Relaxed surfaces of TiAs (P63/mmc)

Miller indices refer to the conventional cell with roughly a = 3.6 Å, c = 6.1 Å. A slab's termination, or an adsorbate's site, needn't be the most stable one. Unless it was free, the lattice is the bulk crystal's, which may come from another functional.

A (10-10) slab with H added as an adsorbate (As12HTi12), relaxed in RPBE with the first 14 atoms held:
25
Lattice="3.6981 6.1477 0 -3.6981 6.1477 0 0 0 23.2404" pbc="T T F"
As 0 4.611 6.091
As 0 10.758 6.091
Ti -1.849 3.199 7.255
Ti 1.849 3.199 7.255
Ti -1.849 6.022 7.255
Ti 1.849 6.022 7.255
As 0 1.537 8.179
As 0 7.685 8.179
As -1.849 4.611 9.37
As 1.849 4.611 9.37
Ti 0 0 10.37
Ti 0 3.074 10.37
Ti 0 6.148 10.37
Ti 0 9.222 10.37
As -1.849 7.664 11.418
As 1.849 7.705 11.418
As 0.034 4.611 12.525
As -0.034 10.758 12.525
Ti 1.849 6.29 13.498
Ti -1.849 9.079 13.498
Ti -1.849 3.088 13.602
Ti -1.849 6.133 13.602
As 0 1.537 14.634
As 0 7.684 14.634
H -1.849 4.611 14.765

A (10-10) slab with NH2 added as an adsorbate (As12H2NTi12), relaxed in RPBE with the first 14 atoms held:
27
Lattice="3.6981 6.1477 0 -3.6981 6.1477 0 0 0 23.2404" pbc="T T F"
As 0 4.611 6.091
As 0 10.758 6.091
Ti -1.849 3.199 7.255
Ti 1.849 3.199 7.255
Ti -1.849 6.022 7.255
Ti 1.849 6.022 7.255
As 0 1.537 8.179
As 0 7.685 8.179
As -1.849 4.611 9.37
As 1.849 4.611 9.37
Ti 0 0 10.37
Ti 0 3.074 10.37
Ti 0 6.148 10.37
Ti 0 9.222 10.37
As -1.849 7.662 11.421
As 1.849 7.708 11.422
As 0.03 4.612 12.528
As -0.033 10.759 12.529
Ti 1.847 6.299 13.491
Ti -1.85 9.071 13.489
Ti -1.85 3.102 13.678
Ti -1.849 6.122 13.678
As -0.001 1.538 14.645
As -0.001 7.686 14.645
N -1.85 4.612 15.2
H -2.669 4.612 15.812
H -1.034 4.611 15.814
